Relaxed structures from a DFT study of an SnS-type monolayer of SnS; at -2% biaxial strain

They can include metastable forms, forms that only their symmetry keeps from distorting, and reference structures, such as a clean host or a free molecule. Many lattices were held, and may come from another functional.

A free-standing sheet (2 S and 2 Sn atoms), relaxed in r2SCAN+rVV10:
4
Lattice="4.2492 0 0 0 3.8854 0 0 0 17" pbc="T T F"
Sn 2.318 1.943 7.032
S 0.193 0 7.424
S 2.318 1.943 9.576
Sn 0.193 0 9.968

A free-standing sheet (2 S and 2 Sn atoms), relaxed in r2SCAN+rVV10:
4
Lattice="4.2492 0 0 0 3.8854 0 0 0 17" pbc="T T F"
Sn 2.501 1.943 6.956
S 0.009 0 7.454
S 2.134 1.943 9.504
Sn 0.377 0 10.002

A free-standing sheet (2 S and 2 Sn atoms), relaxed in r2SCAN+rVV10:
4
Lattice="4.2492 0 0 0 3.8854 0 0 0 17" pbc="T T F"
Sn 2.016 1.943 6.977
S 0.188 0 7.473
S 2.323 1.943 9.527
Sn 0.495 0 10.023

A free-standing sheet (2 S and 2 Sn atoms), relaxed in r2SCAN+rVV10:
4
Lattice="4.2492 0 0 0 3.8854 0 0 0 17" pbc="T T F"
Sn 2.318 2.006 7.026
S 0.193 3.822 7.43
S 2.318 1.879 9.57
Sn 0.193 0.064 9.974

A free-standing sheet (2 S and 2 Sn atoms), relaxed in r2SCAN+rVV10 while held at one point of the path of reversal:
4
Lattice="4.2492 0 0 0 3.8854 0 0 0 17" pbc="T T F"
Sn 2.018 1.943 6.956
S 0.187 0 7.452
S 2.324 1.942 9.506
Sn 0.493 0.001 10.002

A free-standing sheet (2 S and 2 Sn atoms), relaxed in r2SCAN:
4
Lattice="4.3951 0 0 0 3.8675 0 0 0 17" pbc="T T F"
Sn 2.397 1.934 7.077
S 0.2 0 7.388
S 2.397 1.934 9.612
Sn 0.2 0 9.923

A free-standing sheet (2 S and 2 Sn atoms), relaxed in r2SCAN:
4
Lattice="4.3951 0 0 0 3.8675 0 0 0 17" pbc="T T F"
Sn 2.623 1.934 6.978
S 4.369 0 7.44
S 2.172 1.934 9.518
Sn 0.426 0 9.981

A free-standing sheet (2 S and 2 Sn atoms), relaxed in r2SCAN:
4
Lattice="4.3951 0 0 0 3.8675 0 0 0 17" pbc="T T F"
Sn 2 1.934 6.982
S 0.208 0 7.469
S 2.389 1.934 9.531
Sn 0.597 0 10.018

A free-standing sheet (2 S and 2 Sn atoms), relaxed in r2SCAN:
4
Lattice="4.3951 0 0 0 3.8675 0 0 0 17" pbc="T T F"
Sn 2.397 2.017 7.068
S 0.2 3.784 7.399
S 2.397 1.85 9.601
Sn 0.2 0.083 9.932

A free-standing sheet (2 S and 2 Sn atoms), relaxed in r2SCAN while held at one point of the path of reversal:
4
Lattice="4.3951 0 0 0 3.8675 0 0 0 17" pbc="T T F"
Sn 2.003 1.933 6.962
S 0.209 3.867 7.446
S 2.388 1.933 9.512
Sn 0.594 0.002 9.997

A free-standing sheet (2 S and 2 Sn atoms), relaxed in PBEsol:
4
Lattice="4.0062 0 0 0 3.9638 0 0 0 17" pbc="T T F"
Sn 2.185 1.982 7.006
S 0.182 0 7.434
S 2.185 1.982 9.566
Sn 0.182 0 9.994

A free-standing sheet (2 S and 2 Sn atoms), relaxed in LDA:
4
Lattice="3.9473 0 0 0 3.9212 0 0 0 17" pbc="T T F"
Sn 2.153 1.961 6.972
S 0.179 0 7.481
S 2.153 1.961 9.519
Sn 0.18 0 10.028
